Relaxed surfaces of TiV2C2 (R-3m)

Miller indices refer to the conventional cell with roughly a = 3.0 Å, c = 20.9 Å. A slab's termination, or an adsorbate's site, needn't be the most stable one. Unless it was free, the lattice is the bulk crystal's, which may come from another functional.

A (01-15) slab (8 C, 4 Ti and 8 V atoms), relaxed in r2SCAN:
20
Lattice="2.9575 0 0 1.4787 8.1791 0 0 0 21.6893" pbc="T T F"
C 2.957 4.438 7.444
C 2.957 1.287 7.515
Ti 1.479 2.863 7.583
V 1.479 5.712 7.604
V 1.479 0.006 7.851
V 2.957 4.4 9.588
C 1.479 3.062 9.692
Ti 2.957 1.521 9.771
C 2.957 8.126 9.798
V 1.479 6.752 9.958
V 1.479 3.082 11.731
Ti 1.479 0.134 11.919
C 2.957 1.707 11.891
C 1.479 6.771 11.998
V 2.957 5.433 12.101
V 2.957 1.648 13.838
V 1.479 4.121 14.086
Ti 1.479 6.97 14.106
C 1.479 0.367 14.174
C 2.957 5.395 14.245

A (01-15) slab with H added as an adsorbate (24 C, 1 H, 12 Ti and 24 V atoms), relaxed in r2SCAN with the first 30 atoms held:
61
Lattice="-8.8724 0 0 -4.4362 -8.1791 0 0 0 21.6893" pbc="T T F"
C -10.351 -3.741 6.194
C -7.394 -3.741 6.194
C -4.436 -3.741 6.194
C -10.351 -6.892 6.265
C -7.394 -6.892 6.265
C -4.436 -6.892 6.265
Ti -8.872 -5.316 6.333
Ti -5.915 -5.316 6.333
Ti -2.957 -5.316 6.333
V -8.872 -2.467 6.354
V -5.915 -2.467 6.354
V -2.957 -2.467 6.354
V -11.83 -8.173 6.601
V -8.872 -8.173 6.601
V -5.915 -8.173 6.601
V -10.351 -3.779 8.338
V -7.394 -3.779 8.338
V -4.436 -3.779 8.338
C -8.872 -5.117 8.442
C -5.915 -5.117 8.442
C -2.957 -5.117 8.442
Ti -10.351 -6.659 8.521
Ti -7.394 -6.659 8.521
Ti -4.436 -6.659 8.521
C -7.394 -0.053 8.548
C -4.436 -0.053 8.548
C -1.479 -0.053 8.548
V -8.872 -1.427 8.708
V -5.915 -1.427 8.708
V -2.957 -1.427 8.708
V -8.876 -5.094 10.484
V -5.915 -5.098 10.475
V -2.954 -5.094 10.484
C -10.351 -6.474 10.65
C -7.395 -6.472 10.642
C -4.435 -6.472 10.642
Ti -11.829 -8.045 10.666
Ti -8.873 -8.045 10.666
Ti -5.915 -8.042 10.665
C -8.872 -1.408 10.743
C -5.915 -1.413 10.746
C -2.958 -1.408 10.743
V -10.351 -2.745 10.846
V -7.394 -2.752 10.852
V -4.436 -2.752 10.852
V -10.351 -6.548 12.61
V -7.39 -6.532 12.587
V -4.439 -6.532 12.587
V -5.915 -4.071 12.822
Ti -8.869 -1.21 12.843
Ti -2.961 -1.21 12.843
C -11.83 -7.816 12.91
C -8.873 -7.816 12.91
C -5.915 -7.809 12.917
V -8.893 -4.05 12.868
V -2.936 -4.05 12.868
Ti -5.915 -1.223 12.854
C -7.398 -2.793 12.986
C -4.432 -2.793 12.986
C -10.351 -2.741 12.975
H -10.351 -5.078 13.629

A (01-15) slab with H added as an adsorbate (24 C, 1 H, 12 Ti and 24 V atoms), relaxed in r2SCAN with the first 30 atoms held:
61
Lattice="-8.8724 0 0 -4.4362 -8.1791 0 0 0 21.6893" pbc="T T F"
C -10.351 -3.741 6.194
C -7.394 -3.741 6.194
C -4.436 -3.741 6.194
C -10.351 -6.892 6.265
C -7.394 -6.892 6.265
C -4.436 -6.892 6.265
Ti -8.872 -5.316 6.333
Ti -5.915 -5.316 6.333
Ti -2.957 -5.316 6.333
V -8.872 -2.467 6.354
V -5.915 -2.467 6.354
V -2.957 -2.467 6.354
V -11.83 -8.173 6.601
V -8.872 -8.173 6.601
V -5.915 -8.173 6.601
V -10.351 -3.779 8.338
V -7.394 -3.779 8.338
V -4.436 -3.779 8.338
C -8.872 -5.117 8.442
C -5.915 -5.117 8.442
C -2.957 -5.117 8.442
Ti -10.351 -6.659 8.521
Ti -7.394 -6.659 8.521
Ti -4.436 -6.659 8.521
C -7.394 -0.053 8.548
C -4.436 -0.053 8.548
C -1.479 -0.053 8.548
V -8.872 -1.427 8.708
V -5.915 -1.427 8.708
V -2.957 -1.427 8.708
V -8.876 -5.096 10.484
V -5.911 -5.096 10.484
V -2.957 -5.098 10.468
C -7.394 -6.472 10.644
Ti -11.83 -8.047 10.663
Ti -8.873 -8.042 10.67
Ti -5.914 -8.042 10.67
C -10.356 -6.474 10.656
C -4.431 -6.474 10.656
C -8.873 -1.409 10.74
C -5.914 -1.409 10.74
C -2.957 -1.405 10.747
V -7.394 -2.752 10.839
V -10.353 -2.748 10.843
V -4.434 -2.748 10.843
V -10.381 -6.547 12.616
V -7.394 -6.53 12.591
V -4.406 -6.547 12.616
V -8.866 -4.061 12.83
V -5.922 -4.061 12.83
V -2.957 -4.043 12.822
Ti -8.875 -1.221 12.841
Ti -5.912 -1.221 12.841
C -11.83 -7.877 12.896
C -8.875 -7.807 12.919
C -5.912 -7.807 12.919
Ti -2.957 -1.204 12.855
C -10.347 -2.787 12.983
C -7.394 -2.788 12.983
C -4.44 -2.787 12.983
H -11.83 -5.659 13.555

A (01-15) slab with OH added as an adsorbate (24 C, 1 H, 1 O, 12 Ti and 24 V atoms), relaxed in r2SCAN with the first 30 atoms held:
62
Lattice="-8.8724 0 0 -4.4362 -8.1791 0 0 0 21.6893" pbc="T T F"
C -10.351 -3.741 6.194
C -7.394 -3.741 6.194
C -4.436 -3.741 6.194
C -10.351 -6.892 6.265
C -7.394 -6.892 6.265
C -4.436 -6.892 6.265
Ti -8.872 -5.316 6.333
Ti -5.915 -5.316 6.333
Ti -2.957 -5.316 6.333
V -8.872 -2.467 6.354
V -5.915 -2.467 6.354
V -2.957 -2.467 6.354
V -11.83 -8.173 6.601
V -8.872 -8.173 6.601
V -5.915 -8.173 6.601
V -10.351 -3.779 8.338
V -7.394 -3.779 8.338
V -4.436 -3.779 8.338
C -8.872 -5.117 8.442
C -5.915 -5.117 8.442
C -2.957 -5.117 8.442
Ti -10.351 -6.659 8.521
Ti -7.394 -6.659 8.521
Ti -4.436 -6.659 8.521
C -7.394 -0.053 8.548
C -4.436 -0.053 8.548
C -1.479 -0.053 8.548
V -8.872 -1.427 8.708
V -5.915 -1.427 8.708
V -2.957 -1.427 8.708
V -8.874 -5.09 10.499
V -5.915 -5.098 10.461
V -2.955 -5.09 10.499
C -7.394 -6.473 10.638
C -4.436 -6.473 10.638
Ti -11.828 -8.045 10.662
Ti -8.874 -8.045 10.662
Ti -5.915 -8.043 10.656
C -10.351 -6.477 10.653
C -8.869 -1.411 10.739
C -5.915 -1.42 10.749
C -2.961 -1.411 10.739
V -10.351 -2.753 10.857
V -7.394 -2.761 10.855
V -4.435 -2.761 10.855
V -10.351 -6.571 12.619
V -7.371 -6.529 12.575
V -4.459 -6.529 12.575
V -5.915 -4.086 12.814
Ti -8.866 -1.202 12.829
Ti -2.964 -1.201 12.829
C -11.827 -7.817 12.906
C -8.875 -7.817 12.906
C -5.915 -7.806 12.911
V -8.905 -4.03 12.945
V -2.925 -4.03 12.945
C -1.479 -2.689 12.934
Ti -5.915 -1.232 12.856
C -7.405 -2.796 12.998
C -4.425 -2.796 12.998
O -10.351 -5.131 14.001
H -10.351 -5.434 14.912

A (01-15) slab with OH added as an adsorbate (24 C, 1 H, 1 O, 12 Ti and 24 V atoms), relaxed in r2SCAN with the first 30 atoms held:
62
Lattice="-8.8724 0 0 -4.4362 -8.1791 0 0 0 21.6893" pbc="T T F"
C -10.351 -3.741 6.194
C -7.394 -3.741 6.194
C -4.436 -3.741 6.194
C -10.351 -6.892 6.265
C -7.394 -6.892 6.265
C -4.436 -6.892 6.265
Ti -8.872 -5.316 6.333
Ti -5.915 -5.316 6.333
Ti -2.957 -5.316 6.333
V -8.872 -2.467 6.354
V -5.915 -2.467 6.354
V -2.957 -2.467 6.354
V -11.83 -8.173 6.601
V -8.872 -8.173 6.601
V -5.915 -8.173 6.601
V -10.351 -3.779 8.338
V -7.394 -3.779 8.338
V -4.436 -3.779 8.338
C -8.872 -5.117 8.442
C -5.915 -5.117 8.442
C -2.957 -5.117 8.442
Ti -10.351 -6.659 8.521
Ti -7.394 -6.659 8.521
Ti -4.436 -6.659 8.521
C -7.394 -0.053 8.548
C -4.436 -0.053 8.548
C -1.479 -0.053 8.548
V -8.872 -1.427 8.708
V -5.915 -1.427 8.708
V -2.957 -1.427 8.708
V -8.874 -5.106 10.479
V -5.914 -5.106 10.479
V -2.957 -5.106 10.503
C -7.394 -6.479 10.646
Ti -11.83 -8.052 10.665
Ti -8.873 -8.046 10.666
Ti -5.914 -8.046 10.666
C -10.356 -6.477 10.668
C -4.431 -6.477 10.668
C -8.876 -1.414 10.731
C -5.911 -1.414 10.731
C -2.957 -1.407 10.744
V -10.35 -2.751 10.832
V -7.394 -2.758 10.814
V -4.437 -2.751 10.832
V -10.389 -6.578 12.64
V -4.399 -6.578 12.64
V -7.394 -6.523 12.592
V -8.847 -4.06 12.778
V -5.94 -4.06 12.778
Ti -8.876 -1.235 12.829
Ti -5.911 -1.235 12.829
Ti -2.957 -1.203 12.841
C -11.83 -7.943 12.874
C -8.881 -7.809 12.918
C -5.907 -7.809 12.918
V -2.957 -4.007 12.9
C -10.357 -2.783 12.985
C -7.394 -2.794 12.972
C -4.43 -2.783 12.985
O -11.83 -5.6 13.954
H -11.83 -5.743 14.903
